Relaxed structures: Pm-3m TbHg(100) on I4/mcm BaTe2(101)

6 cells of TbHg(100) on 2 of BaTe2(101), with [010] along [010]; the film is strained by +3.6% and −2.5% in the plane and −0.6% along its normal. The learned potential PET-MAD placed the film on the substrate, for up to three pairs of terminations. DFT then relaxed up to 6 Å on each side of the interface, with the rest of the substrate held and the rest of the film rigid, and the same atoms of each slab alone.

The interface (16 Ba, 24 Hg, 24 Tb and 32 Te atoms), relaxed in r2SCAN+rVV10:
96
Lattice="3.8305 6.1039 0 -9.7266 6.1039 0 0 0 50.4" pbc="T T F"
Te -2.625 5.856 7.24
Te -5.573 11.96 7.24
Ba -2.439 2.072 7.969
Ba -5.387 8.176 7.969
Te -5.016 4.545 8.388
Te 1.762 4.545 8.388
Te -0.224 3.308 10.234
Te -3.172 9.412 10.234
Ba -9.409 5.922 10.707
Ba -2.631 5.922 10.707
Te -6.034 6.913 11.35
Te 0.745 6.913 11.35
Te -3.098 3.11 12.94
Te -6.047 9.214 12.94
Ba -6.488 4.071 13.574
Ba 0.291 4.071 13.574
Te -8.828 6.705 14.208
Te -2.049 6.705 14.208
Te -4.148 5.691 15.745
Te 2.631 5.691 15.745
Ba -3.54 2.221 16.379
Ba -6.488 8.325 16.379
Te -0.15 3.183 17.013
Te -3.098 9.287 17.013
Te -6.929 5.514 18.551
Te -0.15 5.514 18.551
Ba -0.592 0.371 19.185
Ba -3.54 6.475 19.185
Te -2.931 3.005 19.819
Te -5.879 9.109 19.819
Te -7.979 8.095 21.356
Te -1.2 8.095 21.356
Ba -7.37 4.625 21.99
Ba -0.592 4.625 21.99
Te -3.981 5.587 22.624
Te 2.798 5.587 22.624
Te -4.09 8.082 24.028
Te -1.136 1.944 24.06
Ba -7.5 8.436 24.716
Ba -0.738 8.361 24.731
Te -7.186 5.077 25.544
Te -0.352 5.029 25.606
Ba -3.765 5.615 26.17
Ba 3.034 5.641 26.354
Te -6.251 9.077 28.551
Te -1.294 1.804 28.779
Te -4.769 3.975 28.928
Te -2.631 6.979 28.964
Tb -3.548 9.554 30.401
Tb -2.098 4.385 30.472
Tb -5.346 6.575 30.459
Tb -0.1 7.521 30.506
Tb 1.166 2.391 30.56
Tb 3.056 5.408 30.664
Hg 0.407 4.956 32.098
Hg -7.845 5.947 32.104
Hg -1.409 1.907 32.534
Hg -4.705 3.947 32.499
Hg -2.763 7.014 32.505
Hg -6.007 9.023 32.458
Tb -3.437 9.559 34.143
Tb 1.154 2.423 34.162
Tb -2.099 4.466 34.153
Tb 3.059 5.475 34.188
Tb -5.356 6.481 34.164
Tb -0.182 7.491 34.158
Hg -1.437 1.913 35.958
Hg -4.679 3.948 35.958
Hg 0.478 4.965 35.958
Hg -7.922 5.982 35.958
Hg -2.764 7 35.958
Hg -6.006 9.034 35.958
Tb 1.141 2.422 37.794
Tb -2.101 4.456 37.794
Tb 3.057 5.474 37.794
Tb -5.343 6.491 37.794
Tb -0.186 7.508 37.794
Tb -3.428 9.543 37.794
Hg -1.437 1.919 39.618
Hg -4.679 3.954 39.618
Hg 0.479 4.971 39.618
Hg -7.921 5.988 39.618
Hg -2.764 7.005 39.618
Hg -6.006 9.04 39.618
Tb 1.142 2.415 41.492
Tb -2.1 4.45 41.492
Tb 3.057 5.467 41.492
Tb -5.343 6.485 41.492
Tb -0.185 7.502 41.492
Tb -3.427 9.537 41.492
Hg -1.439 1.904 43.123
Hg -4.681 3.938 43.123
Hg 0.476 4.956 43.123
Hg -7.924 5.973 43.123
Hg -2.766 6.99 43.123
Hg -6.008 9.025 43.123

The strained slab of Pm-3m TbHg(100) alone (24 Hg and 24 Tb atoms), relaxed in r2SCAN+rVV10:
48
Lattice="3.8305 6.1039 0 -9.7266 6.1039 0 0 0 25.6" pbc="T T F"
Tb 1.14 2.429 6.577
Tb -2.103 4.464 6.577
Tb 3.054 5.481 6.577
Tb -5.344 6.497 6.577
Tb -0.188 7.516 6.577
Tb -3.43 9.55 6.575
Hg -1.44 1.921 8.096
Hg -4.682 3.955 8.097
Hg 0.475 4.972 8.096
Hg -7.923 5.989 8.095
Hg -2.767 7.007 8.097
Hg -6.008 9.041 8.095
Tb 1.138 2.428 10.141
Tb -2.105 4.463 10.142
Tb 3.055 5.478 10.141
Tb -5.347 6.497 10.141
Tb -0.187 7.513 10.142
Tb -3.43 9.548 10.141
Hg -1.441 1.918 11.923
Hg -4.683 3.952 11.923
Hg 0.474 4.97 11.923
Hg -7.925 5.987 11.923
Hg -2.768 7.004 11.923
Hg -6.01 9.039 11.923
Tb 1.138 2.426 13.76
Tb -2.104 4.461 13.76
Tb 3.053 5.478 13.76
Tb -5.347 6.496 13.76
Tb -0.189 7.513 13.76
Tb -3.432 9.548 13.76
Hg -1.44 1.924 15.583
Hg -4.683 3.958 15.583
Hg 0.475 4.976 15.583
Hg -7.925 5.993 15.583
Hg -2.767 7.01 15.583
Hg -6.01 9.045 15.583
Tb 1.138 2.42 17.458
Tb -2.104 4.455 17.458
Tb 3.053 5.472 17.458
Tb -5.346 6.489 17.458
Tb -0.189 7.507 17.458
Tb -3.431 9.541 17.458
Hg -1.443 1.909 19.089
Hg -4.685 3.943 19.089
Hg 0.472 4.961 19.089
Hg -7.927 5.978 19.089
Hg -2.77 6.995 19.089
Hg -6.012 9.03 19.089
